Relaxed structures from a DFT study of F on O's site in Al2O3 (C2/m)

They can include metastable forms and reference structures, such as a clean host or a free molecule. Learned potentials proposed many of the starting structures, and made any amorphous part.

A periodic cell (Al76FO113, charge +1), relaxed in r2SCAN:
190
Lattice="1.3651 11.64 -5.4524 -10.4439 5.82 -5.4524 3.1743 7.275 10.9047" pbc="T T T"
Al -8.413 17.459 -9.295
O -8.025 11.639 -7.581
O -8.023 14.548 -7.585
O -8.014 17.463 -7.587
Al -5.206 13.097 -7.058
Al -5.211 16.007 -7.062
O -4.265 11.643 -6.776
O -4.266 14.555 -6.769
Al -2.435 14.528 -6.473
Al -8.328 16.008 -6.452
Al -8.328 10.182 -6.447
Al -8.329 13.095 -6.449
O -6.5 10.187 -5.812
O -0.591 11.637 -5.82
O -6.501 13.095 -5.816
O -6.503 16.002 -5.817
O -6.501 18.918 -5.816
O -8.495 8.737 -5.082
O -2.581 10.185 -5.091
O -8.493 11.64 -5.084
O -2.577 13.101 -5.093
O -8.497 14.542 -5.085
O -2.553 16.025 -5.051
Al -6.655 5.822 -4.451
Al -0.748 10.176 -4.465
Al -6.654 11.64 -4.452
Al -0.751 13.059 -4.458
Al -6.661 14.549 -4.454
Al -6.662 17.46 -4.455
Al -6.658 20.369 -4.454
Al -6.656 8.73 -4.45
O -4.811 8.728 -4.118
O 1.09 10.185 -4.13
O -4.812 11.643 -4.131
O 1.086 13.096 -4.133
O -4.814 14.55 -4.131
O -4.815 17.461 -4.129
Al -3.871 7.274 -3.831
Al -3.875 10.187 -3.847
Al -3.873 13.096 -3.843
Al -3.887 16.003 -3.834
O -6.972 4.367 -3.315
O -6.973 7.276 -3.315
O -1.069 8.727 -3.33
O -6.97 10.187 -3.315
O -1.071 11.63 -3.32
O -6.972 13.095 -3.318
O -1.056 14.555 -3.341
O -6.974 16.005 -3.322
O -6.973 18.915 -3.32
O -6.972 21.824 -3.323
O -3.47 4.369 -2.113
O -3.469 7.271 -2.112
O -3.473 10.195 -2.139
O -3.461 13.105 -2.137
O -3.446 16.019 -2.135
O -3.447 18.904 -2.133
Al -0.665 5.817 -1.608
Al -6.575 7.276 -1.609
Al -0.645 8.738 -1.639
Al -6.563 10.189 -1.61
Al -0.665 11.639 -1.613
Al -6.56 13.099 -1.613
Al -0.676 14.541 -1.623
Al -6.573 16.005 -1.615
Al -6.574 18.914 -1.612
Al -6.566 21.819 -1.615
Al -0.628 17.462 -1.459
O 0.262 4.36 -1.309
O -5.634 5.821 -1.309
O 0.261 7.274 -1.309
O -5.629 8.728 -1.317
O 0.277 10.19 -1.326
O -5.623 11.643 -1.325
O 0.269 13.097 -1.333
O -5.622 14.557 -1.331
O 0.273 15.998 -1.345
O -5.631 17.46 -1.328
O -5.624 20.363 -1.33
Al -3.806 5.82 -0.982
Al -3.799 8.753 -1.018
Al -3.786 11.652 -1.002
Al 2.112 13.094 -0.998
Al -3.785 14.556 -0.996
Al -3.802 17.462 -0.987
Al -3.785 20.37 -0.994
O -1.951 2.892 -0.399
O -1.951 8.745 -0.397
O -7.858 10.187 -0.366
O -1.957 11.643 -0.364
O -7.857 13.094 -0.37
O -1.955 14.558 -0.365
O -1.943 5.819 -0.298
O -1.969 17.461 -0.339
O -3.918 7.254 0.403
O -3.942 10.18 0.362
O 1.952 11.641 0.363
O -3.944 13.099 0.363
O 1.953 14.555 0.361
O -3.949 16.008 0.366
O -3.95 18.915 0.368
O -3.945 21.822 0.364
Al -2.08 4.253 0.881
Al -2.081 7.386 0.883
Al -2.118 10.221 0.998
Al -8.015 11.638 0.997
Al -2.116 13.105 1
Al -2.126 16.003 1.021
Al -2.127 18.924 1.02
O -0.304 4.376 1.344
O -0.304 7.263 1.344
O -6.177 8.731 1.323
O -0.28 10.185 1.32
O -6.174 11.639 1.322
O -0.277 13.097 1.321
O -6.179 14.547 1.321
O -0.275 16.012 1.315
O -6.184 17.458 1.325
O -0.276 18.906 1.313
O -6.183 20.369 1.325
Al 0.66 2.909 1.615
Al 0.672 5.82 1.613
Al -5.251 7.278 1.62
Al 0.658 8.731 1.613
Al -5.238 10.186 1.613
Al 0.662 11.642 1.612
Al -5.237 13.095 1.613
Al 0.661 14.552 1.611
Al -5.245 16.004 1.612
Al 0.673 17.459 1.623
Al -5.247 18.914 1.614
Al -5.24 21.824 1.608
O -2.421 8.725 2.112
O -2.435 11.649 2.137
O -2.433 14.553 2.14
O -2.439 17.463 2.145
O -2.431 20.377 2.139
F -2.444 5.821 2.238
O 1.062 2.913 3.318
O 1.059 5.82 3.319
O 1.062 8.728 3.316
O -4.826 10.179 3.318
O 1.061 11.64 3.32
O -4.832 13.092 3.32
O 1.062 14.549 3.319
O -4.848 16.004 3.322
O 1.07 17.457 3.324
O 1.062 20.36 3.31
Al -2.041 8.743 3.83
Al -2.031 11.647 3.846
Al -2.03 14.553 3.849
Al -2.03 17.462 3.851
O -1.092 7.285 4.106
O -1.096 10.187 4.123
O -6.991 11.633 4.125
O -1.093 13.098 4.135
O -6.991 14.538 4.125
O -1.091 16.008 4.132
Al 0.766 4.36 4.458
Al 0.767 7.28 4.455
Al 0.747 10.187 4.453
Al -5.151 11.638 4.455
Al 0.746 13.095 4.456
Al -5.151 14.544 4.457
Al 0.751 16 4.457
Al 0.749 18.907 4.452
O -3.319 8.726 5.089
O 2.579 10.182 5.082
O -3.321 11.641 5.094
O 2.58 13.093 5.09
O -3.324 14.555 5.094
O 2.584 16 5.083
O 0.585 5.82 5.809
O 0.589 8.723 5.808
O 0.59 11.638 5.82
O -5.312 13.096 5.817
O 0.591 14.548 5.821
Al 2.425 8.726 6.441
Al 2.42 11.639 6.444
Al 2.422 14.545 6.444
Al -3.48 10.191 6.452
O -1.637 10.187 6.783
O -1.637 13.096 6.791
Al -0.704 8.725 7.053
Al -0.697 11.641 7.073
O 2.106 7.271 7.58
O 2.105 10.18 7.574
O 2.101 13.092 7.594
Al 2.513 7.264 9.287
Al 2.531 10.169 9.265

A periodic cell (Al76FO113, charge -1), relaxed in r2SCAN:
190
Lattice="1.3651 11.64 -5.4524 -10.4439 5.82 -5.4524 3.1743 7.275 10.9047" pbc="T T T"
Al -8.391 17.44 -9.294
O -8.016 11.638 -7.572
O -8.015 14.546 -7.583
O -8.011 17.465 -7.584
Al -5.226 13.08 -7.083
Al -5.191 16.002 -7.072
O -4.283 11.63 -6.784
O -4.28 14.529 -6.802
Al -2.444 14.522 -6.472
Al -8.338 10.187 -6.433
Al -8.343 13.093 -6.441
Al -8.32 16.011 -6.45
O -6.502 10.179 -5.817
O -0.59 11.611 -5.831
O -6.508 13.083 -5.823
O -6.485 16.013 -5.828
O -6.49 18.925 -5.826
O -8.494 8.728 -5.077
O -2.588 10.169 -5.092
O -8.507 11.628 -5.076
O -2.591 13.048 -5.111
O -8.462 14.575 -5.095
O -2.619 15.932 -5.118
Al -6.644 5.815 -4.464
Al -6.656 8.724 -4.454
Al -0.747 10.147 -4.452
Al -6.667 11.631 -4.455
Al -0.729 12.995 -4.489
Al -6.646 14.547 -4.464
Al -6.646 17.467 -4.461
Al -6.654 20.384 -4.466
O 1.123 13.06 -4.161
O -4.816 14.528 -4.156
O -4.807 17.461 -4.151
O -4.813 8.715 -4.121
O 1.102 10.172 -4.131
O -4.822 11.626 -4.135
Al -3.877 13.078 -3.856
Al -3.868 7.268 -3.817
Al -3.88 10.175 -3.842
Al -3.894 15.991 -3.831
O -0.999 14.359 -3.368
O -6.967 4.364 -3.327
O -6.965 7.266 -3.32
O -1.063 8.715 -3.304
O -6.964 10.173 -3.318
O -1.053 11.584 -3.326
O -6.977 13.091 -3.331
O -6.948 16.008 -3.323
O -6.963 18.926 -3.324
O -6.966 21.829 -3.317
F -1.63 16.507 -2.969
O -3.477 4.353 -2.135
O -3.448 7.261 -2.108
O -3.475 10.18 -2.138
O -3.503 13.091 -2.143
O -3.731 15.977 -2.093
O -3.542 18.917 -2.128
Al -0.659 14.614 -1.658
Al -0.698 5.812 -1.569
Al -6.555 7.269 -1.612
Al -0.668 8.737 -1.587
Al -6.566 10.169 -1.61
Al -0.645 11.665 -1.621
Al -6.601 13.074 -1.62
Al -6.556 16.004 -1.608
Al -6.588 18.932 -1.607
Al -6.573 21.835 -1.609
O 0.274 16.087 -1.376
O 0.267 4.362 -1.305
O -5.615 5.815 -1.326
O 0.26 7.267 -1.319
O -5.613 8.72 -1.322
O 0.283 10.196 -1.322
O -5.643 11.632 -1.331
O 0.276 13.13 -1.32
O -5.687 14.515 -1.287
O -5.676 17.485 -1.285
O -5.646 20.384 -1.313
Al -3.769 5.807 -0.961
Al -3.76 8.727 -0.97
Al -3.799 11.639 -1.01
Al 2.113 13.114 -0.999
Al -3.842 14.537 -0.987
Al -3.823 17.461 -0.985
Al -3.8 20.372 -0.999
O -1.961 2.859 -0.399
O -7.863 10.186 -0.37
O -1.951 11.67 -0.384
O -7.868 13.091 -0.353
O -1.97 14.577 -0.408
O -1.972 17.482 -0.41
O -1.977 5.73 -0.296
O -1.954 8.773 -0.347
O -3.932 7.276 0.404
O -3.952 10.22 0.35
O 1.973 11.657 0.366
O -3.953 13.109 0.357
O 1.959 14.563 0.363
O -3.962 16.01 0.386
O -3.963 18.925 0.368
O -3.949 21.83 0.363
Al -2.141 4.213 0.949
Al -2.111 16.034 0.941
Al -2.089 10.256 0.971
Al -8.023 11.642 0.997
Al -2.107 13.136 0.973
Al -2.115 18.906 0.957
Al -2.103 7.345 1.246
O -0.319 4.363 1.343
O -0.21 7.357 1.291
O -6.177 8.744 1.314
O -0.24 10.232 1.321
O -6.178 11.648 1.323
O -0.265 13.121 1.317
O -6.179 14.557 1.344
O -0.276 16.013 1.304
O -0.29 18.921 1.349
O -6.181 20.365 1.335
O -6.183 17.464 1.351
Al 0.644 2.903 1.613
Al 0.616 5.846 1.617
Al -5.252 7.281 1.613
Al 0.713 8.788 1.624
Al -5.232 10.194 1.606
Al 0.685 11.681 1.618
Al -5.239 13.101 1.61
Al 0.668 14.573 1.608
Al -5.24 16.011 1.629
Al 0.653 17.468 1.588
Al -5.239 18.915 1.624
Al -5.235 21.814 1.614
O -2.418 11.702 2.116
O -2.423 14.576 2.11
O -2.437 17.463 2.114
O -2.448 20.364 2.116
O -2.427 8.93 2.155
O 1.059 2.923 3.315
O 1.084 5.846 3.311
O 1.107 8.763 3.332
O -4.856 10.191 3.318
O 1.082 11.666 3.328
O -4.834 13.098 3.317
O 1.065 14.559 3.322
O -4.841 16.008 3.335
O 1.056 17.452 3.307
O 1.06 20.353 3.306
Al -2.057 5.963 3.609
Al -2.01 8.723 3.845
Al -2.019 11.64 3.823
Al -2.033 14.553 3.821
Al -2.045 17.454 3.822
O -1.073 10.201 4.143
O -6.992 11.644 4.13
O -1.092 13.104 4.128
O -6.988 14.546 4.123
O -1.1 16.006 4.125
O -1.028 7.332 4.261
Al 0.721 4.397 4.442
Al 0.733 18.901 4.44
Al 0.765 7.294 4.467
Al 0.761 10.202 4.467
Al -5.148 11.64 4.451
Al 0.746 13.108 4.467
Al -5.152 14.548 4.46
Al 0.742 16.008 4.455
O -3.331 8.739 5.077
O 2.59 10.203 5.098
O -3.314 11.639 5.076
O 2.573 13.114 5.106
O -3.32 14.551 5.083
O 2.579 16.006 5.093
O 0.608 5.818 5.831
O 0.618 8.758 5.841
O 0.595 11.652 5.825
O -5.297 13.086 5.811
O 0.588 14.553 5.828
Al -3.481 10.177 6.439
Al 2.429 8.739 6.453
Al 2.427 11.645 6.459
Al 2.42 14.538 6.47
O -1.642 10.183 6.775
O -1.634 13.094 6.781
Al -0.703 8.726 7.05
Al -0.701 11.635 7.065
O 2.113 7.279 7.587
O 2.114 10.191 7.588
O 2.101 13.089 7.612
Al 2.517 7.274 9.287
Al 2.521 10.18 9.284
